Relaxed structures: Pm-3m MgPd(110) on C2/c SrSiO3(11-1)

11 cells of MgPd(110) on 2 of SrSiO3(11-1), with [2-23] along [011]; the film is strained by +4.0% and −2.7% in the plane and +0.7% along its normal. The learned potential PET-MAD placed the film on the substrate, for up to three pairs of terminations. DFT then relaxed up to 6 Å on each side of the interface, with the rest of the substrate held and the rest of the film rigid, and the same atoms of each slab alone.

The interface (66 Mg, 144 O, 66 Pd, 48 Si and 48 Sr atoms), relaxed in r2SCAN+rVV10:
372
Lattice="7.0199 10.9422 0 -7.1834 10.9422 0 0 0 50.4" pbc="T T F"
O 2.866 5.192 6.921
O 2.784 16.134 6.921
Si -3.708 6.341 7.85
Si 3.394 6.341 7.85
O -3.962 7.919 7.822
O 3.139 7.919 7.822
O -2.039 6.263 8.089
O -2.121 17.205 8.089
Sr 1.751 3.675 8.397
Sr -1.713 8.805 8.449
Sr 5.389 8.805 8.449
Sr 1.669 14.617 8.397
O 0.516 9.973 8.687
O 0.434 20.915 8.687
O -0.292 4.489 9.057
O -0.374 15.431 9.057
Si -1.088 5.825 9.353
O 2.726 5.9 9.372
Si -1.169 16.767 9.353
O 2.645 16.842 9.372
O 0.778 1.711 9.586
O 0.696 12.653 9.586
Si -6.825 11.123 9.74
Si 0.277 11.123 9.74
O -0.399 7.186 9.854
O -0.481 18.128 9.854
Sr -5.258 8.245 10.039
Sr 1.844 8.245 10.039
O -1.397 11.157 9.974
O 5.704 11.157 9.974
Sr -1.593 2.799 10.371
Sr -1.675 13.741 10.371
O -2.099 5.372 10.609
O -3.013 9.213 10.63
O 4.089 9.213 10.63
O -2.181 16.314 10.609
O -4.134 14.622 10.689
O 2.967 14.622 10.689
Si 3.348 5.262 10.756
Si 3.266 16.204 10.756
Si -2.35 10.546 11.208
Si 4.751 10.546 11.208
O -6.169 10.626 11.203
O 0.933 10.626 11.203
O -3.122 11.816 11.77
O 3.979 11.816 11.77
O 2.963 6.241 11.939
O 2.881 17.183 11.939
Sr -5.238 12.917 12.122
Sr 1.863 12.917 12.122
Sr -1.707 7.397 12.249
Sr -1.789 18.34 12.249
O -1.324 10.067 12.427
O 5.778 10.067 12.427
O -0.552 2.956 12.474
O -0.634 13.898 12.474
Si 0.339 10.011 12.641
Si 0.257 20.953 12.641
O 0.718 8.472 12.712
O 0.636 19.414 12.712
O -0.612 5.61 13.5
O -0.693 16.552 13.5
Si -0.227 4.065 13.571
Si -0.309 15.007 13.571
O 1.429 4.017 13.791
O -6.428 11.091 13.776
O 0.673 11.091 13.776
O 1.347 14.959 13.791
Sr 1.819 6.657 13.997
Sr 1.737 17.6 13.997
Sr -1.834 12.088 14.095
Sr 5.268 12.088 14.095
O -2.845 7.715 14.386
O 4.256 7.715 14.386
O -3.98 13.191 14.507
O 3.121 13.191 14.507
O -0.867 3.499 15.006
O -0.948 14.442 15.006
Si -4.738 14.491 15.033
Si 2.364 14.491 15.033
O -2.885 10.338 15.439
O 4.216 10.338 15.439
Si -3.232 8.786 15.498
Si 3.869 8.786 15.498
O -4.044 15.822 15.573
O 3.057 15.822 15.573
O -4.887 8.689 15.691
O 2.214 8.689 15.691
Sr -1.731 5.857 15.969
Sr -5.323 11.328 15.969
Sr 1.779 11.328 15.969
Sr -1.813 16.799 15.969
O 1.425 3.025 16.247
O 1.343 13.967 16.247
Si -0.23 2.928 16.44
O 0.5 6.833 16.365
Si -0.312 13.87 16.44
O 0.418 17.776 16.365
O -0.577 1.375 16.499
O -0.659 12.318 16.499
O -2.596 8.214 16.932
Si 1.194 8.165 16.905
O 4.506 8.214 16.932
Si 1.112 19.107 16.905
O 0.436 9.464 17.431
O 0.354 20.407 17.431
O -0.617 3.998 17.552
O -0.698 14.941 17.552
Sr -1.71 10.568 17.843
Sr 5.392 10.568 17.843
Sr 1.82 5.056 17.941
Sr 1.739 15.998 17.941
O -4.891 7.697 18.147
O 2.211 7.697 18.147
O -4.218 11.565 18.162
O 2.884 11.565 18.162
O -2.851 6.104 18.438
Si -3.235 7.649 18.367
Si 3.867 7.649 18.367
O -2.932 17.046 18.438
O -4.262 14.209 19.197
O 2.84 14.209 19.197
Si -3.878 12.664 19.268
Si 3.224 12.664 19.268
O -2.895 8.748 19.473
O 4.207 8.748 19.473
O -2.221 12.616 19.489
O 4.88 12.616 19.489
Sr -1.749 4.315 19.695
Sr -1.831 15.257 19.695
Sr -5.403 9.745 19.793
Sr 1.699 9.745 19.793
O 0.688 5.372 20.083
O 0.606 16.315 20.083
O -0.447 10.849 20.205
O 6.655 10.849 20.205
O -4.517 12.099 20.704
Si -1.205 12.148 20.73
O 2.585 12.099 20.704
Si 5.897 12.148 20.73
O 0.648 7.995 21.137
O 0.566 18.938 21.137
Si 0.301 6.443 21.196
Si 0.219 17.385 21.196
O -0.429 2.538 21.271
O -0.511 13.48 21.271
O -1.354 6.346 21.389
O -1.436 17.288 21.389
Sr 1.802 3.514 21.667
Sr -1.79 8.985 21.667
Sr 5.312 8.985 21.667
Sr 1.72 14.456 21.667
O -2.225 11.624 21.944
O 4.876 11.624 21.944
Si -3.88 11.527 22.137
Si 3.221 11.527 22.137
O -3.15 15.433 22.062
O 3.952 15.433 22.062
O -4.227 9.975 22.196
O 2.874 9.975 22.196
Si -2.374 5.822 22.603
O 0.938 5.872 22.629
Si -2.456 16.764 22.603
O 0.856 16.814 22.629
O -3.132 7.122 23.128
O 3.969 7.122 23.128
O -4.267 12.598 23.25
O 2.835 12.598 23.25
Sr -5.278 8.225 23.54
Sr 1.823 8.225 23.54
Sr -1.748 2.713 23.639
Sr -1.83 13.656 23.639
O -1.358 5.354 23.845
O -1.44 16.296 23.845
O -0.684 9.223 23.86
O -0.766 20.165 23.86
O 0.682 3.761 24.136
Si 0.298 5.306 24.065
O 0.601 14.704 24.136
Si 0.217 16.248 24.065
O 6.352 11.836 24.866
O -0.734 11.853 24.938
Si -0.36 10.305 24.983
Si -0.432 21.243 24.983
O 0.633 6.414 25.165
O 1.297 10.243 25.191
O -5.802 10.256 25.242
O 0.55 17.338 25.186
Sr -5.385 12.89 25.366
Sr 1.666 12.912 25.399
Sr -1.909 7.397 25.523
Sr -1.977 18.311 25.528
O -2.921 14.052 25.703
O 4.094 14.066 25.701
O 3.09 8.488 25.887
O -4.074 8.475 25.995
O -0.996 9.688 26.391
O 6.103 9.749 26.429
Si 2.307 9.765 26.425
Si -4.81 9.793 26.508
O 2.167 3.962 26.95
O -3.015 5.697 26.935
Si -3.361 15.029 26.87
Si 3.713 15.067 26.879
O 2.963 11.111 26.974
O -3.048 16.599 26.982
O -4.101 11.113 27.055
O 2.073 14.92 27.092
Sr 5.205 12.132 27.196
Sr 1.646 6.575 27.313
Sr 1.553 17.543 27.371
Sr -1.836 12.055 27.5
O 0.397 2.104 27.576
O 1.318 9.185 27.641
O -5.843 9.297 27.737
O -0.737 7.624 27.932
Si -0.358 9.171 27.854
O 0.403 13.088 27.875
Si -0.485 20.147 27.895
O -0.836 18.595 27.963
Si 1.06 3.459 28.107
O 4.398 14.42 28.236
O -2.778 14.319 28.257
O 0.259 4.791 28.397
Si 1.116 14.433 28.381
O 0.33 15.757 28.771
O -0.668 10.328 28.879
O 6.293 10.297 28.995
Sr -1.621 5.79 29.264
Sr 1.574 11.326 29.261
Sr -5.464 11.352 29.42
O -5.176 13.902 29.352
Sr -1.744 16.753 29.375
O 4.171 12.192 29.558
O 2.198 13.925 29.557
Si 3.847 13.763 29.667
Si -3.564 13.945 29.672
O -3.194 12.431 30.039
Mg 5.156 10.783 30.577
O -3.22 15.17 30.62
O -2.4 3.732 30.729
Mg -3.163 12.143 32.063
Mg -2.631 9.163 32.222
Mg -0.139 19.308 32.242
Mg -1.241 3.174 32.252
Mg 2.503 7.245 32.271
Mg 0.574 16.242 32.303
Pd -4.573 7.266 32.412
Pd -0.081 8.167 32.433
Pd 4.395 9.147 32.44
Pd -5.16 10.208 32.417
Pd -0.634 11.137 32.444
Mg 1.173 13.178 32.388
Mg -4.08 15.232 32.357
Pd 1.312 2.136 32.455
Pd 0.531 5.311 32.468
Mg 1.866 10.128 32.47
Pd 3.69 12.091 32.536
Pd -1.29 14.238 32.483
Pd -1.987 17.308 32.515
Mg -2.039 6.249 32.553
Pd 3.029 15.172 32.556
Pd -0.961 1.704 34.488
Pd -2.94 10.711 34.485
Pd -3.608 13.648 34.459
Pd -0.442 20.676 34.546
Mg 0.971 3.718 34.553
Pd -1.614 4.675 34.594
Pd 2.897 5.751 34.561
Mg 0.289 6.721 34.624
Pd -2.308 7.766 34.646
Mg -4.879 8.723 34.586
Mg -0.367 9.69 34.6
Mg 4.173 10.672 34.619
Mg -5.537 11.682 34.58
Pd 1.571 11.694 34.641
Mg -1.029 12.682 34.565
Mg 3.495 13.677 34.64
Pd 0.897 14.706 34.566
Mg -1.712 15.68 34.604
Mg 2.794 16.698 34.624
Pd 0.211 17.704 34.553
Mg 4.824 7.74 34.66
Pd 2.229 8.672 34.652
Pd 1.333 2.24 36.816
Mg -1.257 3.201 36.787
Pd 0.654 5.207 36.824
Mg -1.938 6.21 36.81
Pd -4.525 7.239 36.836
Mg 2.569 7.192 36.837
Pd -0.023 8.211 36.842
Mg -2.607 9.247 36.81
Pd -5.188 10.218 36.825
Mg 1.898 10.201 36.83
Pd -0.67 11.21 36.818
Mg 6.423 11.207 36.786
Mg -3.261 12.201 36.765
Pd 3.827 12.18 36.849
Mg 1.238 13.207 36.815
Pd -1.333 14.184 36.814
Mg -3.937 15.155 36.765
Pd 3.162 15.181 36.847
Mg 0.57 16.19 36.798
Pd -2.018 17.165 36.842
Mg -0.097 19.178 36.789
Pd 4.487 9.212 36.858
Pd -0.92 1.752 39.049
Mg 1.002 3.741 39.049
Pd -1.588 4.736 39.049
Pd 2.924 5.731 39.049
Mg 0.334 6.725 39.049
Pd -2.256 7.72 39.049
Mg 4.846 7.72 39.049
Mg -4.846 8.715 39.049
Pd 2.256 8.715 39.049
Mg -0.334 9.71 39.049
Pd -2.924 10.704 39.049
Mg 4.178 10.704 39.049
Mg -5.514 11.699 39.049
Pd 1.588 11.699 39.049
Mg -1.002 12.694 39.049
Pd -3.592 13.688 39.049
Mg 3.51 13.689 39.049
Pd 0.92 14.683 39.049
Mg -1.67 15.678 39.049
Mg 2.842 16.673 39.049
Pd 0.252 17.668 39.049
Pd -0.416 20.652 39.049
Pd 1.331 2.248 41.277
Mg -1.256 3.244 41.253
Pd 0.663 5.233 41.277
Mg -1.924 6.228 41.253
Pd -4.516 7.222 41.277
Mg 2.588 7.223 41.253
Pd -0.005 8.217 41.277
Mg -2.592 9.213 41.253
Pd 4.507 9.212 41.277
Pd -5.184 10.206 41.277
Mg 1.92 10.207 41.253
Pd -0.673 11.201 41.277
Mg 6.432 11.202 41.253
Mg -3.26 12.197 41.253
Pd 3.839 12.196 41.277
Mg 1.252 13.191 41.253
Pd -1.34 14.185 41.277
Mg -3.928 15.181 41.253
Pd 3.171 15.18 41.277
Mg 0.584 16.176 41.253
Pd -2.008 17.17 41.277
Mg -0.084 19.16 41.253
Pd -0.924 1.753 43.369
Pd -1.592 4.737 43.369
Pd 2.919 5.732 43.369
Pd -2.26 7.721 43.369
Pd 2.251 8.716 43.369
Pd -2.928 10.706 43.369
Pd 1.584 11.7 43.369
Pd -3.596 13.69 43.369
Pd 0.916 14.685 43.369
Pd 0.248 17.669 43.369
Pd -0.42 20.653 43.369
Mg 0.999 3.744 43.546
Mg 0.331 6.729 43.546
Mg 4.843 7.723 43.546
Mg -4.848 8.718 43.546
Mg -0.337 9.713 43.546
Mg 4.175 10.707 43.546
Mg -5.516 11.702 43.546
Mg -1.005 12.697 43.546
Mg 3.507 13.692 43.546
Mg -1.672 15.681 43.546
Mg 2.839 16.676 43.546

The strained slab of Pm-3m MgPd(110) alone (66 Mg and 66 Pd atoms), relaxed in r2SCAN+rVV10:
132
Lattice="7.0199 10.9422 0 -7.1834 10.9422 0 0 0 25.6" pbc="T T F"
Mg -1.298 3.173 7.194
Mg -1.966 6.156 7.194
Mg 2.546 7.15 7.196
Mg -2.635 9.14 7.195
Mg 1.877 10.135 7.195
Mg 6.39 11.131 7.188
Mg -3.302 12.124 7.194
Mg 1.21 13.12 7.194
Mg -3.97 15.109 7.195
Mg 0.542 16.104 7.194
Mg -0.126 19.087 7.195
Pd 1.291 2.175 7.382
Pd 0.624 5.16 7.382
Pd -4.557 7.149 7.382
Pd -0.045 8.144 7.382
Pd 4.467 9.133 7.388
Pd -5.225 10.135 7.381
Pd -0.714 11.128 7.382
Pd 3.799 12.123 7.383
Pd -1.381 14.112 7.382
Pd 3.132 15.107 7.382
Pd -2.049 17.095 7.383
Pd -0.966 1.675 9.458
Mg 0.955 3.665 9.502
Pd -1.634 4.661 9.46
Pd 2.878 5.655 9.461
Mg 0.288 6.65 9.502
Pd -2.302 7.645 9.461
Mg 4.8 7.642 9.505
Mg -4.892 8.639 9.501
Pd 2.21 8.639 9.461
Mg -0.38 9.633 9.502
Pd -2.97 10.629 9.461
Mg 4.132 10.629 9.502
Mg -5.56 11.623 9.502
Pd 1.542 11.623 9.462
Mg -1.048 12.618 9.502
Pd -3.638 13.612 9.461
Mg 3.464 13.613 9.503
Pd 0.874 14.608 9.461
Mg -1.715 15.601 9.502
Mg 2.796 16.597 9.502
Pd 0.207 17.592 9.461
Pd -0.463 20.578 9.458
Pd 1.288 2.173 11.713
Mg -1.302 3.167 11.684
Pd 0.62 5.156 11.713
Mg -1.969 6.152 11.685
Pd -4.559 7.146 11.713
Mg 2.542 7.146 11.685
Pd -0.047 8.141 11.713
Mg -2.637 9.136 11.685
Pd 4.465 9.136 11.714
Pd -5.228 10.13 11.713
Mg 1.874 10.13 11.685
Pd -0.715 11.125 11.714
Mg 6.387 11.126 11.684
Mg -3.305 12.12 11.685
Pd 3.796 12.121 11.715
Mg 1.206 13.115 11.685
Pd -1.384 14.109 11.713
Mg -3.973 15.104 11.685
Pd 3.128 15.104 11.713
Mg 0.539 16.099 11.685
Pd -2.051 17.093 11.714
Mg -0.129 19.084 11.684
Pd -0.97 1.674 13.916
Mg 0.952 3.663 13.916
Pd -1.638 4.658 13.916
Pd 2.874 5.653 13.916
Mg 0.284 6.648 13.916
Pd -2.306 7.643 13.916
Mg 4.796 7.643 13.916
Mg -4.896 8.637 13.916
Pd 2.206 8.637 13.916
Mg -0.384 9.632 13.916
Pd -2.974 10.627 13.916
Mg 4.128 10.627 13.916
Mg -5.564 11.621 13.916
Pd 1.538 11.621 13.916
Mg -1.052 12.616 13.916
Pd -3.642 13.611 13.916
Mg 3.46 13.611 13.916
Pd 0.87 14.606 13.916
Mg -1.72 15.6 13.916
Mg 2.792 16.595 13.916
Pd 0.202 17.59 13.916
Pd -0.466 20.574 13.916
Pd 1.281 2.171 16.144
Mg -1.306 3.166 16.12
Pd 0.613 5.155 16.144
Mg -1.974 6.151 16.12
Pd -4.566 7.145 16.144
Mg 2.538 7.145 16.12
Pd -0.054 8.139 16.144
Mg -2.642 9.135 16.12
Pd 4.457 9.134 16.144
Pd -5.234 10.129 16.144
Mg 1.87 10.13 16.12
Pd -0.722 11.124 16.144
Mg 6.382 11.124 16.12
Mg -3.31 12.119 16.12
Pd 3.789 12.118 16.144
Mg 1.202 13.114 16.12
Pd -1.39 14.108 16.144
Mg -3.977 15.103 16.12
Pd 3.122 15.102 16.144
Mg 0.534 16.098 16.12
Pd -2.058 17.092 16.144
Mg -0.134 19.082 16.12
Pd -0.974 1.675 18.236
Pd -1.642 4.66 18.236
Pd 2.87 5.654 18.236
Pd -2.31 7.644 18.236
Pd 2.202 8.639 18.236
Pd -2.978 10.628 18.236
Pd 1.534 11.623 18.236
Pd -3.646 13.612 18.236
Pd 0.866 14.607 18.236
Pd 0.198 17.591 18.236
Pd -0.47 20.576 18.236
Mg 0.949 3.667 18.412
Mg 0.281 6.651 18.412
Mg 4.793 7.646 18.412
Mg -4.898 8.64 18.412
Mg -0.386 9.635 18.412
Mg 4.125 10.63 18.412
Mg -5.566 11.625 18.412
Mg -1.054 12.619 18.412
Mg 3.457 13.614 18.412
Mg -1.722 15.604 18.412
Mg 2.79 16.598 18.412
